Relaxed point defects in SrCa2B12O21 (Pm)

Each is one defect in a periodic cell, named by the atoms that it adds and removes. Nearby atoms may have rearranged, and its site needn't be the most stable one. Unless it was free, the lattice is the bulk crystal's, which may come from another functional.

One Ca vacancy (B48Ca7O84Sr4, net moment 2 μB), relaxed in r2SCAN:
143
Lattice="-3.4298 0 -9.1077 0 -10.6319 0 -15.5906 0 -9.1009" pbc="T T T"
B -18.49 -6.598 -17.647
B -18.49 -4.034 -17.647
Sr -17.998 0 -17.41
O -16.104 -9.17 -16.304
O -16.104 -1.462 -16.304
B -16.81 -7.968 -16.201
B -16.81 -2.664 -16.201
O -16.091 -6.772 -15.852
O -16.091 -3.86 -15.852
B -15.321 -6.61 -14.633
O -14.672 -5.316 -14.585
B -15.321 -4.022 -14.633
O -14.222 -7.697 -14.544
O -14.222 -2.935 -14.544
O -16.186 -6.782 -13.485
O -16.186 -3.85 -13.485
O -16.736 -9.177 -13.327
O -16.736 -1.455 -13.327
O -12.861 -9.154 -13.195
B -13.682 -7.996 -13.176
B -13.682 -2.636 -13.176
O -12.861 -1.478 -13.195
O -12.954 -6.793 -12.79
O -12.954 -3.839 -12.79
B -16.251 -7.986 -12.742
B -10.162 -7.962 -12.735
B -10.162 -2.67 -12.735
B -16.251 -2.646 -12.742
O -14.845 -8.248 -12.223
O -8.755 -8.23 -12.214
O -14.845 -2.384 -12.223
O -8.755 -2.402 -12.214
O -14.731 0 -11.765
O -8.651 0 -11.807
B -12.148 -6.603 -11.597
Sr -15.004 -5.316 -11.582
O -11.509 -5.316 -11.618
Sr -8.92 -5.316 -11.557
B -12.148 -4.029 -11.597
O -11.057 -7.686 -11.518
O -11.057 -2.946 -11.518
B -14.709 -9.342 -11.154
B -14.709 -1.29 -11.154
Ca -11.746 0 -11.197
B -8.629 -9.346 -11.149
B -8.629 -1.286 -11.149
O -7.388 -9.156 -10.416
O -13.478 -9.144 -10.405
O -12.966 -6.736 -10.404
O -6.888 -6.748 -10.401
O -12.966 -3.896 -10.404
O -6.888 -3.884 -10.401
O -13.478 -1.488 -10.405
O -7.388 -1.475 -10.416
O -15.863 -9.205 -10.27
O -9.784 -9.214 -10.279
O -15.863 -1.427 -10.27
O -9.784 -1.418 -10.279
B -10.498 -7.992 -10.12
B -10.498 -2.64 -10.12
B -13.06 -7.963 -9.696
B -6.986 -7.977 -9.695
O -9.801 -6.813 -9.709
O -9.801 -3.819 -9.709
B -13.06 -2.669 -9.696
B -6.986 -2.655 -9.695
O -11.677 -8.263 -9.19
O -5.591 -8.266 -9.17
O -11.677 -2.369 -9.19
O -5.591 -2.366 -9.17
O -11.566 0 -8.697
O -5.469 0 -8.724
O -14.4 -5.316 -8.583
O -8.315 -5.316 -8.602
O -13.978 -7.697 -8.476
O -7.894 -7.719 -8.473
B -8.982 -6.6 -8.535
Ca -11.939 -5.316 -8.533
Ca -5.864 -5.316 -8.518
B -8.982 -4.032 -8.535
O -13.978 -2.935 -8.476
O -7.894 -2.913 -8.473
Sr -8.56 0 -8.286
B -5.448 -9.342 -8.073
B -5.448 -1.29 -8.073
B -11.532 -9.341 -8.033
B -11.532 -1.291 -8.033
O -10.288 -9.082 -7.396
O -10.288 -1.55 -7.396
O -4.217 -9.128 -7.347
O -9.756 -6.702 -7.321
O -3.7 -6.716 -7.343
O -9.756 -3.93 -7.321
O -3.7 -3.916 -7.343
O -4.217 -1.504 -7.347
O -6.581 -9.201 -7.176
O -6.581 -1.431 -7.176
B -7.309 -7.985 -7.085
B -7.309 -2.647 -7.085
B -3.806 -7.949 -6.652
O -6.6 -6.782 -6.743
O -6.6 -3.85 -6.743
B -3.806 -2.683 -6.652
B -9.896 -7.954 -6.644
B -9.896 -2.678 -6.644
O -8.48 -8.261 -6.119
O -2.399 -8.238 -6.125
O -8.48 -2.371 -6.119
O -2.399 -2.394 -6.125
O -2.335 0 -5.706
O -8.438 0 -5.645
B -5.827 -6.597 -5.532
Ca -8.784 -5.316 -5.453
O -5.165 -5.316 -5.504
B -5.827 -4.035 -5.532
O -4.735 -7.688 -5.445
Ca -2.667 -5.316 -5.45
O -4.735 -2.944 -5.445
Ca -5.394 0 -5.16
B -8.36 -9.325 -5.023
B -2.285 -9.332 -5.047
B -8.36 -1.307 -5.023
B -2.285 -1.299 -5.047
O -6.675 -6.759 -4.37
O -6.675 -3.873 -4.37
O -7.11 -9.171 -4.31
O -7.11 -1.46 -4.31
O -3.479 -9.222 -4.219
O -3.479 -1.41 -4.219
B -4.163 -7.981 -4.078
B -4.163 -2.651 -4.078
O -3.421 -6.817 -3.694
O -3.421 -3.815 -3.694
B -2.634 -6.61 -2.484
O -2.011 -5.316 -2.515
B -2.634 -4.022 -2.484
O -1.547 -7.674 -2.393
O -1.547 -2.958 -2.393
Ca -2.137 0 -2.149
B -0.983 -7.981 -1.019
B -0.983 -2.651 -1.019
O -0.29 -6.803 -0.612
O -0.29 -3.829 -0.612
